Relaxed surfaces of Sc2TiCo5B2 (P4/mbm)

Miller indices refer to the conventional cell with roughly a = 8.6 Å, c = 3.0 Å. A slab's termination, or an adsorbate's site, needn't be the most stable one. Unless it was free, the lattice is the bulk crystal's, which may come from another functional.

A (101) slab (16 B, 40 Co, 16 Sc and 8 Ti atoms), relaxed in PBEsol:
80
Lattice="8.6831 0 0 0 9.169 0 0 0 25.9051" pbc="T T F"
Sc 2.972 2.404 7.585
Co 3.77 7.326 7.746
B 5.5 2.088 7.991
Co 6.205 6.076 8.114
Ti 8.62 1.171 8.161
Co 8.653 5.496 8.266
Co 2.456 4.88 8.432
Sc 5.792 8.621 8.408
B 3.299 9.093 8.434
Co 4.901 3.689 8.783
Sc 1.497 7.397 8.804
Co 0.697 3.128 8.911
B 7.634 6.999 9.088
Co 6.778 1.926 9.362
Co 4.314 1.382 9.454
Ti 4.32 5.988 9.507
Co 1.92 0.837 9.57
B 1.049 5.011 9.812
Sc 7.159 4.477 9.861
Co 8.08 8.79 9.985
Co 3.711 8.305 10.24
Sc 2.82 3.33 10.412
B 5.347 2.88 10.574
Co 6.277 7.082 10.641
Co 8.679 6.501 10.813
Ti 0.043 1.903 10.908
Co 2.399 5.936 11.087
B 3.281 0.906 11.196
Sc 5.852 0.434 11.331
Co 4.938 4.641 11.519
Co 0.597 4.225 11.671
Sc 1.51 8.391 11.715
B 7.654 7.958 11.87
Co 6.747 2.913 12.057
Co 4.336 2.348 12.286
Ti 4.337 6.954 12.251
Co 1.945 1.791 12.489
B 1.036 5.991 12.572
Sc 7.157 5.507 12.69
Co 8.067 0.534 12.882
Co 3.726 0.085 13.023
Sc 2.815 4.281 13.215
B 5.378 3.798 13.333
Co 6.286 7.997 13.416
Co 8.677 7.441 13.619
Ti 8.679 2.834 13.654
Co 2.405 6.875 13.848
B 3.312 1.83 14.035
Sc 5.851 1.397 14.19
Co 4.938 5.564 14.234
Co 0.596 5.147 14.387
Sc 1.51 0.186 14.574
B 7.623 8.882 14.709
Co 6.74 3.852 14.818
Ti 4.384 7.885 14.997
Co 4.337 3.287 15.092
Co 1.935 2.706 15.264
B 1.006 6.908 15.331
Sc 7.161 6.458 15.493
Co 8.052 1.483 15.665
Co 3.738 0.998 15.92
Sc 2.817 5.311 16.044
B 5.391 4.777 16.093
Co 6.262 8.951 16.335
Ti 8.661 3.801 16.398
Co 2.437 7.862 16.543
Co 8.655 8.407 16.451
B 3.292 2.789 16.817
Co 5.039 6.66 16.994
Sc 5.838 2.392 17.101
Co 0.56 6.099 17.122
B 7.64 0.695 17.471
Sc 1.45 1.167 17.497
Co 6.797 4.908 17.473
Co 4.312 4.292 17.639
Ti 4.278 8.617 17.744
Co 1.863 3.712 17.791
B 1.158 7.7 17.914
Co 8.111 2.463 18.159
Sc 7.314 7.385 18.32
